Relaxed point defects in AlLiMg2V4O8 (I4/mmm)

Each is one defect in a periodic cell, named by the atoms that it adds and removes. Nearby atoms may have rearranged, and its site needn't be the most stable one. Unless it was free, the lattice is the bulk crystal's, which may come from another functional.

One V vacancy (Al8Li8Mg16O64V31, net moment 2.4 μB), relaxed in r2SCAN+U:
127
Lattice="0 11.9741 0 11.9741 0 0 -5.9871 -5.9871 -8.5484" pbc="T T T"
Al -0.014 -5.984 -8.547
Al -5.939 -5.939 -8.504
O -1.407 -4.598 -8.533
O 1.382 -4.594 -8.547
O 4.592 -4.591 -8.54
Mg 6.024 -3.038 -8.49
O -4.598 -1.406 -8.533
O -1.362 -1.362 -8.537
O 1.406 -1.399 -8.543
Al -5.984 -0.014 -8.547
Al 0.002 0.003 -8.54
O -4.594 1.382 -8.547
O -1.399 1.406 -8.543
O 1.395 1.395 -8.527
O 4.602 1.391 -8.546
O -4.59 4.593 -8.54
O 1.391 4.602 -8.546
Mg -3.038 6.024 -8.491
Li -3.222 -3.221 -8.203
O 0.013 0.013 -6.637
O 6.001 -0.011 -6.64
O 5.949 5.949 -6.621
O -0.012 6.002 -6.64
V 1.497 -4.49 -6.411
V 4.544 -4.483 -6.416
O -0.016 -3.013 -6.409
O 5.938 -2.944 -6.411
V 7.476 -1.55 -6.406
V -1.485 -1.484 -6.399
V 1.496 -1.51 -6.411
V 4.479 -1.485 -6.411
O -3.013 -0.015 -6.409
O 2.981 0.012 -6.411
V -4.49 1.497 -6.411
V -1.51 1.496 -6.411
V 1.497 1.497 -6.411
V 4.503 1.498 -6.412
O 0.012 2.982 -6.411
O 6.007 3.009 -6.414
V -4.482 4.544 -6.417
V -1.485 4.479 -6.411
V 1.497 4.503 -6.411
V 4.478 4.478 -6.424
O -2.945 5.939 -6.411
O 3.009 6.007 -6.414
V -1.551 7.476 -6.406
O -2.955 -2.955 -6.202
O 3.005 -3.007 -6.183
O -3.008 3.005 -6.183
O 2.98 2.981 -6.186
Li 6.215 6.216 -4.621
Mg 6.032 -3.03 -4.332
O -1.589 -1.589 -4.269
O 1.602 -1.608 -4.277
O 4.382 -1.598 -4.274
O 7.584 -1.599 -4.283
Li -0.018 -0.018 -4.265
Mg 2.991 -0.002 -4.272
Li 5.964 -0.007 -4.268
Mg 8.979 -0.01 -4.272
O -1.608 1.603 -4.277
O 1.599 1.599 -4.296
O 4.393 1.588 -4.279
O 7.587 1.612 -4.276
Mg -0.002 2.992 -4.272
Al 2.991 2.991 -4.283
Mg 5.981 3.022 -4.275
Al 8.978 3.008 -4.276
O -1.599 4.383 -4.274
O 1.588 4.393 -4.279
O 4.355 4.356 -4.286
O 7.592 4.4 -4.29
Mg -3.031 6.032 -4.332
Li -0.007 5.964 -4.268
Mg 3.021 5.981 -4.275
O -1.599 7.584 -4.283
O 1.612 7.588 -4.276
O 4.4 7.592 -4.29
Al 8.933 8.933 -4.319
Mg -0.01 8.979 -4.272
Al 3.008 8.978 -4.276
O 7.592 7.592 -4.187
O 2.987 2.987 -2.409
O 8.976 3 -2.377
O 2.999 8.976 -2.377
O 8.989 8.989 -2.38
V 1.489 1.489 -2.157
V -1.497 -1.497 -2.137
V 1.498 -1.493 -2.132
V 4.49 -1.497 -2.137
V 7.483 -1.5 -2.142
O 2.993 -0.003 -2.144
O 8.978 0.003 -2.137
V -1.493 1.498 -2.132
V 4.473 1.505 -2.129
V 7.48 1.501 -2.137
O -0.003 2.993 -2.144
O 5.984 2.997 -2.137
V -1.497 4.49 -2.137
V 1.505 4.473 -2.129
V 4.49 4.49 -2.137
V 7.476 4.508 -2.146
O 2.997 5.984 -2.137
O 8.984 5.988 -2.13
V -1.5 7.483 -2.142
V 1.501 7.48 -2.137
V 4.508 7.476 -2.146
V 7.492 7.492 -2.118
O 0.003 8.978 -2.137
O 5.987 8.984 -2.13
O -0.008 -0.008 -1.895
O 5.981 0.005 -1.898
O 0.005 5.981 -1.898
O 5.994 5.994 -1.866
O 1.389 1.389 -0.087
Mg 8.991 0.002 -0.003
Mg 5.959 3 0
Li 8.988 3.017 -0.006
O 10.579 4.598 0
Mg 3 5.959 0
Mg 8.982 5.989 -0.002
Mg 0.002 8.991 -0.003
Li 3.017 8.988 -0.007
Mg 5.989 8.983 -0.002
Li 8.999 8.999 -0.009
O 4.598 10.58 0
O 10.57 10.57 -0.005
